Relaxed structures from a DFT study of Zr on Ga's site at the antiphase boundary on (110) in GaSb (F-43m)

They can include metastable forms, forms that only their symmetry keeps from distorting, and reference structures, such as a clean host or a free molecule. Many lattices were held, and may come from another functional. Learned potentials proposed many of the starting structures, and made any amorphous part.

A periodic cell with the fault and a point defect at one site (63 Ga, 64 Sb and 1 Zr atoms, charge +1), relaxed in r2SCAN:
128
Lattice="8.673 -6.1327 0 8.673 6.1327 0 0 0 34.7238" pbc="T T T"
Ga 6.51 -3.003 1.029
Ga 10.838 -3.003 1.029
Sb 4.335 -1.481 1.033
Sb 8.674 -1.471 1.039
Sb 13.013 -1.481 1.033
Ga 6.505 3.122 1.035
Ga 10.843 3.122 1.035
Sb 8.674 4.652 1.022
Ga 8.674 -6.058 3.158
Sb 6.503 -4.535 3.202
Sb 10.845 -4.535 3.202
Ga 8.674 0.048 3.209
Ga 4.326 0.057 3.184
Ga 13.022 0.057 3.184
Sb 6.5 1.573 3.199
Sb 10.848 1.573 3.199
Ga 6.485 -2.938 5.316
Ga 10.864 -2.938 5.316
Sb 8.675 4.589 5.3
Sb 8.674 -1.45 5.401
Sb 4.32 -1.428 5.381
Sb 13.029 -1.428 5.381
Ga 6.459 3.091 5.364
Ga 10.89 3.091 5.365
Sb 6.532 1.497 7.503
Sb 10.816 1.496 7.503
Sb 2.348 1.633 7.496
Sb 15.001 1.633 7.496
Zr 8.675 -6.078 7.614
Ga 4.407 -0.091 7.69
Ga 8.674 -0.071 7.684
Ga 12.942 -0.091 7.691
Ga 4.321 -1.467 9.696
Ga 8.674 -1.471 9.67
Ga 13.028 -1.467 9.696
Ga 8.675 4.556 9.745
Sb 6.496 -3.007 9.899
Sb 10.852 -3.007 9.9
Sb 6.482 3.055 9.873
Sb 10.868 3.055 9.873
Sb 8.674 -0.08 11.943
Sb 4.324 -0.078 11.962
Sb 13.023 -0.079 11.961
Ga 2.163 1.447 11.986
Ga 6.497 1.431 11.992
Ga 10.851 1.43 11.993
Ga 15.185 1.447 11.985
Sb 8.674 6.046 11.961
Sb 6.508 -3.122 14.123
Sb 10.838 -3.122 14.123
Ga 4.333 -1.601 14.134
Ga 8.673 -1.589 14.129
Ga 13.013 -1.601 14.134
Sb 6.507 3.004 14.123
Sb 10.84 3.004 14.123
Ga 8.674 4.535 14.148
Sb 4.337 -0.06 16.288
Sb 8.673 -0.06 16.289
Sb 13.01 -0.06 16.288
Ga 2.169 1.47 16.291
Ga 6.506 1.468 16.292
Ga 10.84 1.468 16.293
Ga 15.178 1.471 16.291
Sb 8.673 6.076 16.298
Sb 6.504 -3.123 18.447
Sb 10.842 -3.123 18.447
Sb 6.504 3.009 18.447
Sb 10.842 3.009 18.447
Ga 4.336 -1.593 18.455
Ga 8.673 -1.596 18.456
Ga 13.01 -1.593 18.455
Ga 8.673 4.536 18.462
Sb 4.336 -0.053 20.613
Sb 8.673 -0.053 20.612
Sb 13.01 -0.053 20.613
Ga 2.168 1.477 20.614
Ga 6.505 1.477 20.614
Ga 10.841 1.477 20.614
Ga 15.178 1.477 20.614
Sb 8.673 6.081 20.616
Sb 6.505 -3.135 22.782
Sb 10.841 -3.135 22.782
Ga 4.336 -1.612 22.761
Ga 8.673 -1.611 22.761
Ga 13.01 -1.612 22.761
Sb 6.505 2.998 22.783
Sb 10.841 2.998 22.783
Ga 8.673 4.521 22.763
Sb 8.673 -6.097 24.859
Sb 4.336 0.035 24.858
Sb 8.673 0.036 24.858
Sb 13.01 0.035 24.858
Ga 6.505 -4.549 25.042
Ga 10.842 -4.549 25.042
Ga 6.505 1.583 25.043
Ga 10.842 1.584 25.043
Ga 6.505 -3.115 27.004
Ga 10.842 -3.115 27.004
Ga 6.504 3.017 27.005
Ga 10.842 3.017 27.005
Sb 4.337 -1.566 27.19
Sb 8.673 -1.567 27.19
Sb 13.01 -1.566 27.19
Sb 8.673 4.565 27.189
Ga 8.673 -6.054 29.283
Sb 6.505 -4.53 29.264
Sb 10.841 -4.53 29.264
Ga 4.337 0.08 29.285
Ga 8.673 0.078 29.286
Ga 13.01 0.08 29.285
Sb 6.505 1.602 29.266
Sb 10.841 1.602 29.266
Ga 6.505 -3.011 31.432
Ga 10.842 -3.011 31.432
Sb 4.337 -1.481 31.434
Sb 8.673 -1.482 31.436
Sb 13.01 -1.481 31.434
Ga 6.505 3.121 31.434
Ga 10.842 3.121 31.434
Sb 8.674 4.65 31.431
Ga 8.674 -6.07 33.582
Sb 6.505 -4.544 33.6
Sb 10.843 -4.544 33.6
Ga 4.337 0.058 33.591
Ga 8.674 0.059 33.592
Ga 13.011 0.058 33.591
Sb 6.506 1.587 33.601
Sb 10.842 1.587 33.601

A periodic cell with the fault and a point defect at one site (63 Ga, 64 Sb and 1 Zr atoms, charge +1), relaxed in r2SCAN:
128
Lattice="8.673 -6.1327 0 8.673 6.1327 0 0 0 34.7238" pbc="T T T"
Ga 6.514 -3.011 1.021
Ga 10.842 -2.995 0.982
Sb 4.343 -1.492 1.024
Sb 8.672 -1.472 1.029
Sb 13.013 -1.473 1.029
Ga 6.498 3.121 1.021
Ga 10.842 3.117 1.039
Sb 8.668 4.641 1.025
Sb 2.169 1.527 3.129
Sb 6.518 -4.527 3.204
Ga 4.372 0.008 3.199
Ga 17.312 0.008 3.201
Ga 8.662 0.089 3.168
Ga 13.023 0.088 3.167
Sb 6.493 1.606 3.204
Sb 10.842 1.597 3.221
Ga 6.451 -3.016 5.387
Zr 10.843 -3.012 5.445
Sb 4.315 -1.462 5.411
Sb 8.557 -1.376 5.402
Sb 13.127 -1.376 5.402
Ga 6.56 3.117 5.387
Ga 10.842 3.126 5.389
Sb 8.696 4.671 5.413
Sb 6.5 1.516 7.522
Sb 10.842 1.505 7.505
Sb 15.184 1.516 7.522
Ga 4.395 -0.122 7.719
Ga 8.662 -0.028 7.735
Ga 13.021 -0.027 7.735
Sb 2.169 1.387 7.678
Ga 8.616 6.012 7.721
Ga 4.354 -1.513 9.708
Ga 8.669 -1.479 9.688
Ga 13.015 -1.48 9.687
Ga 8.657 4.62 9.709
Sb 10.842 3.092 9.85
Sb 6.522 -3.047 9.879
Sb 10.842 -3.018 9.919
Sb 6.488 3.085 9.878
Sb 4.334 -0.075 11.946
Sb 8.676 -0.067 11.944
Sb 13.007 -0.067 11.943
Sb 8.677 6.057 11.948
Ga 6.501 1.445 11.983
Ga 15.184 1.445 11.983
Ga 2.169 1.451 12.008
Ga 10.842 1.462 11.968
Sb 6.506 -3.117 14.116
Sb 10.842 -3.113 14.136
Ga 4.335 -1.59 14.125
Ga 8.673 -1.585 14.124
Ga 13.011 -1.584 14.123
Sb 6.505 3.016 14.116
Sb 10.842 3.013 14.116
Ga 8.676 4.542 14.127
Sb 4.338 -0.053 16.282
Sb 8.672 -0.051 16.282
Sb 13.012 -0.051 16.282
Ga 2.169 1.475 16.296
Ga 6.505 1.479 16.284
Ga 10.842 1.475 16.283
Ga 15.179 1.479 16.284
Sb 8.673 6.08 16.283
Sb 6.506 -3.116 18.442
Sb 10.842 -3.115 18.447
Ga 4.337 -1.588 18.448
Ga 8.673 -1.587 18.448
Ga 13.011 -1.587 18.448
Sb 6.505 3.016 18.441
Sb 10.842 3.016 18.439
Ga 8.673 4.544 18.448
Sb 4.337 -0.046 20.606
Sb 8.674 -0.046 20.606
Sb 13.01 -0.045 20.606
Ga 2.169 1.483 20.609
Ga 6.505 1.483 20.606
Ga 10.842 1.484 20.606
Ga 15.179 1.483 20.607
Sb 8.674 6.086 20.606
Sb 6.506 -3.129 22.776
Sb 10.842 -3.129 22.777
Ga 4.337 -1.606 22.753
Ga 8.674 -1.606 22.752
Ga 13.01 -1.606 22.753
Sb 6.505 3.003 22.776
Sb 10.842 3.003 22.776
Ga 8.673 4.526 22.753
Sb 8.674 -6.093 24.851
Sb 4.337 0.039 24.851
Sb 8.674 0.04 24.851
Sb 13.01 0.04 24.851
Ga 6.506 -4.545 25.034
Ga 10.842 -4.545 25.032
Ga 6.505 1.588 25.034
Ga 10.842 1.588 25.034
Ga 6.506 -3.112 26.996
Ga 10.843 -3.112 26.993
Ga 6.505 3.021 26.996
Ga 10.842 3.02 26.997
Sb 4.338 -1.564 27.182
Sb 8.674 -1.564 27.181
Sb 13.01 -1.563 27.182
Sb 8.674 4.568 27.182
Ga 8.673 -6.053 29.278
Sb 6.506 -4.529 29.257
Sb 10.842 -4.53 29.251
Ga 4.338 0.08 29.278
Ga 8.674 0.081 29.277
Ga 13.011 0.082 29.277
Sb 6.505 1.604 29.257
Sb 10.842 1.604 29.258
Ga 6.506 -3.012 31.425
Ga 10.842 -3.007 31.412
Sb 4.337 -1.483 31.427
Sb 8.673 -1.48 31.427
Sb 13.011 -1.48 31.426
Ga 6.506 3.121 31.424
Ga 10.842 3.12 31.426
Sb 8.675 4.65 31.428
Ga 8.672 -6.078 33.585
Sb 10.842 -4.55 33.573
Sb 6.507 -4.548 33.592
Ga 4.339 0.054 33.584
Ga 8.676 0.061 33.581
Ga 13.008 0.061 33.581
Sb 6.504 1.585 33.592
Sb 10.842 1.591 33.598

A periodic cell with the fault and a point defect at one site (63 Ga, 64 Sb and 1 Zr atoms, charge +1), relaxed in r2SCAN:
128
Lattice="8.673 -6.1327 0 8.673 6.1327 0 0 0 34.7238" pbc="T T T"
Sb 8.674 4.573 0.942
Ga 6.494 -2.982 1.005
Ga 10.853 -2.982 1.005
Sb 4.325 -1.466 1.034
Sb 13.023 -1.466 1.034
Ga 6.467 3.065 1.033
Ga 10.881 3.065 1.034
Sb 8.674 -1.473 1.051
Sb 6.387 -4.459 3.236
Sb 10.961 -4.459 3.236
Ga 4.388 0.018 3.233
Ga 8.674 0.031 3.235
Ga 12.96 0.018 3.233
Sb 6.524 1.578 3.237
Sb 10.824 1.578 3.237
Zr 8.674 -6.096 3.26
Ga 6.49 -2.955 5.448
Ga 10.858 -2.956 5.448
Sb 8.674 -1.455 5.427
Sb 4.323 -1.442 5.446
Sb 13.025 -1.442 5.446
Ga 6.459 3.083 5.428
Ga 10.889 3.083 5.428
Sb 8.674 4.564 5.562
Sb 2.169 1.509 7.527
Sb 6.495 1.476 7.539
Sb 10.853 1.476 7.539
Sb 15.178 1.509 7.526
Ga 4.32 -0.055 7.73
Ga 8.674 -0.063 7.707
Ga 13.027 -0.055 7.729
Ga 8.674 6.1 7.778
Ga 4.333 -1.486 9.691
Ga 8.674 -1.477 9.684
Ga 13.015 -1.486 9.691
Ga 8.674 4.642 9.72
Sb 6.507 -3.027 9.863
Sb 10.841 -3.027 9.863
Sb 6.505 3.095 9.863
Sb 10.843 3.095 9.863
Sb 4.337 -0.065 11.941
Sb 8.674 -0.067 11.941
Sb 13.01 -0.065 11.941
Ga 2.171 1.461 11.969
Ga 6.507 1.456 11.971
Ga 10.84 1.456 11.972
Ga 15.177 1.461 11.969
Sb 8.674 6.072 11.958
Sb 6.505 -3.112 14.111
Sb 10.843 -3.112 14.111
Ga 4.337 -1.582 14.118
Ga 8.674 -1.584 14.118
Ga 13.01 -1.582 14.118
Sb 6.505 3.02 14.111
Sb 10.843 3.02 14.111
Ga 8.674 4.547 14.128
Sb 4.337 -0.048 16.277
Sb 8.674 -0.048 16.276
Sb 13.011 -0.048 16.277
Ga 2.169 1.481 16.276
Ga 6.505 1.481 16.276
Ga 10.842 1.48 16.276
Ga 15.178 1.481 16.276
Sb 8.674 6.086 16.282
Sb 6.506 -3.114 18.434
Sb 10.842 -3.114 18.435
Ga 4.337 -1.586 18.441
Ga 8.674 -1.585 18.439
Ga 13.01 -1.586 18.441
Sb 6.505 3.018 18.435
Sb 10.842 3.018 18.435
Ga 8.674 4.547 18.442
Sb 4.337 -0.045 20.6
Sb 8.674 -0.045 20.599
Sb 13.011 -0.045 20.6
Ga 2.169 1.485 20.598
Ga 6.506 1.484 20.598
Ga 10.842 1.484 20.598
Ga 15.179 1.485 20.598
Sb 8.674 6.088 20.6
Ga 4.337 -1.606 22.745
Ga 8.674 -1.606 22.745
Ga 13.011 -1.606 22.745
Ga 8.674 4.526 22.743
Sb 6.505 -3.129 22.769
Sb 10.842 -3.129 22.769
Sb 6.506 3.003 22.77
Sb 10.842 3.003 22.77
Sb 8.674 -6.093 24.841
Sb 4.337 0.038 24.844
Sb 8.674 0.038 24.845
Sb 13.011 0.039 24.844
Ga 6.506 -4.546 25.025
Ga 10.842 -4.546 25.025
Ga 6.505 1.586 25.026
Ga 10.842 1.586 25.026
Ga 6.505 -3.114 26.988
Ga 10.843 -3.114 26.987
Ga 6.504 3.017 26.989
Ga 10.844 3.017 26.989
Sb 4.337 -1.566 27.176
Sb 8.674 -1.567 27.176
Sb 13.011 -1.565 27.176
Sb 8.674 4.565 27.168
Ga 8.674 -6.053 29.256
Sb 6.505 -4.531 29.25
Sb 10.843 -4.531 29.25
Ga 4.337 0.077 29.271
Ga 8.674 0.075 29.271
Ga 13.011 0.077 29.271
Sb 6.507 1.599 29.251
Sb 10.841 1.599 29.251
Ga 6.508 -3.013 31.417
Ga 10.84 -3.013 31.417
Sb 4.335 -1.489 31.42
Sb 8.674 -1.482 31.427
Sb 13.013 -1.489 31.42
Ga 6.504 3.113 31.42
Ga 10.843 3.113 31.42
Sb 8.674 4.643 31.401
Ga 8.674 -6.067 33.537
Sb 6.504 -4.545 33.59
Sb 10.844 -4.544 33.59
Ga 4.328 0.048 33.574
Ga 8.674 0.044 33.593
Ga 13.02 0.048 33.574
Sb 6.498 1.566 33.583
Sb 10.849 1.566 33.583

A periodic cell with the fault and a point defect at one site (63 Ga, 64 Sb and 1 Zr atoms, charge +1), relaxed in r2SCAN:
128
Lattice="8.673 -6.1327 0 8.673 6.1327 0 0 0 34.7238" pbc="T T T"
Ga 6.456 -3.046 1.07
Zr 10.843 -3.037 1.074
Sb 4.319 -1.486 1.066
Sb 8.56 -1.394 1.065
Sb 13.125 -1.394 1.066
Ga 6.556 3.087 1.07
Ga 10.843 3.098 1.07
Sb 8.693 4.646 1.066
Sb 6.518 -4.533 3.269
Ga 4.381 -0.008 3.274
Ga 17.304 -0.007 3.273
Ga 8.661 0.081 3.298
Ga 13.023 0.081 3.299
Sb 6.493 1.6 3.269
Sb 10.842 1.591 3.253
Sb 2.17 1.493 3.385
Ga 6.517 -2.997 5.439
Ga 6.496 3.135 5.44
Ga 10.843 3.135 5.419
Ga 10.842 -2.973 5.485
Sb 4.347 -1.484 5.461
Sb 8.671 -1.459 5.451
Sb 13.014 -1.459 5.451
Sb 8.665 4.648 5.46
Sb 6.504 1.496 7.532
Sb 10.842 1.504 7.523
Sb 15.182 1.496 7.531
Sb 2.169 1.499 7.552
Ga 4.34 -0.052 7.719
Ga 8.678 -0.047 7.72
Ga 13.008 -0.046 7.72
Ga 8.672 6.08 7.719
Ga 4.336 -1.482 9.684
Ga 8.675 -1.478 9.684
Ga 13.01 -1.478 9.684
Ga 8.676 4.652 9.684
Sb 6.507 -3.027 9.86
Sb 10.842 -3.025 9.876
Sb 6.505 3.106 9.86
Sb 10.842 3.103 9.859
Sb 4.338 -0.063 11.936
Sb 8.673 -0.062 11.937
Sb 13.011 -0.061 11.937
Sb 8.673 6.07 11.937
Ga 2.169 1.459 11.973
Ga 6.505 1.462 11.963
Ga 10.842 1.46 11.963
Ga 15.179 1.462 11.964
Sb 6.506 -3.11 14.106
Sb 10.842 -3.109 14.11
Ga 4.337 -1.581 14.111
Ga 8.673 -1.581 14.112
Ga 13.01 -1.58 14.111
Sb 6.505 3.023 14.106
Sb 10.842 3.023 14.105
Ga 8.673 4.552 14.111
Sb 4.337 -0.046 16.271
Sb 8.673 -0.045 16.271
Sb 13.01 -0.045 16.271
Ga 2.169 1.482 16.271
Ga 6.505 1.483 16.269
Ga 10.842 1.483 16.268
Ga 15.178 1.483 16.269
Sb 8.673 6.087 16.271
Sb 6.505 -3.112 18.428
Sb 10.842 -3.112 18.428
Ga 4.337 -1.584 18.433
Ga 8.673 -1.584 18.431
Ga 13.01 -1.583 18.433
Sb 6.505 3.021 18.428
Sb 10.842 3.021 18.428
Ga 8.673 4.549 18.431
Sb 4.337 -0.043 20.594
Sb 8.673 -0.043 20.593
Sb 13.01 -0.043 20.594
Ga 2.168 1.485 20.587
Ga 6.505 1.486 20.589
Ga 10.841 1.486 20.59
Ga 15.179 1.486 20.589
Sb 8.673 6.089 20.593
Ga 4.337 -1.606 22.737
Ga 8.673 -1.605 22.735
Ga 13.01 -1.605 22.736
Ga 8.673 4.527 22.736
Sb 6.506 -3.128 22.762
Sb 10.842 -3.128 22.757
Sb 6.505 3.004 22.762
Sb 10.842 3.004 22.763
Sb 8.673 -6.095 24.838
Sb 4.338 0.039 24.838
Sb 8.673 0.039 24.837
Sb 13.011 0.04 24.837
Ga 6.506 -4.545 25.017
Ga 10.842 -4.547 25.007
Ga 6.505 1.588 25.017
Ga 10.842 1.586 25.018
Ga 6.506 -3.115 26.98
Ga 10.842 -3.11 26.964
Ga 6.504 3.018 26.98
Ga 10.842 3.016 26.982
Sb 4.337 -1.568 27.169
Sb 8.674 -1.565 27.168
Sb 13.01 -1.564 27.168
Sb 8.674 4.564 27.168
Sb 6.509 -4.536 29.243
Sb 10.842 -4.539 29.218
Sb 6.503 1.597 29.243
Sb 10.842 1.604 29.25
Ga 8.672 -6.063 29.263
Ga 4.339 0.071 29.264
Ga 8.676 0.079 29.262
Ga 13.008 0.079 29.263
Ga 6.517 -3.022 31.407
Ga 10.842 -3.004 31.363
Sb 4.346 -1.504 31.409
Sb 8.672 -1.479 31.418
Sb 13.012 -1.479 31.418
Ga 6.494 3.111 31.407
Ga 10.842 3.106 31.428
Sb 8.666 4.628 31.409
Sb 2.169 1.497 33.488
Sb 6.518 -4.531 33.594
Ga 4.379 -0.004 33.584
Ga 17.304 -0.004 33.584
Ga 8.661 0.084 33.559
Ga 13.023 0.083 33.56
Sb 6.493 1.602 33.594
Sb 10.842 1.592 33.611
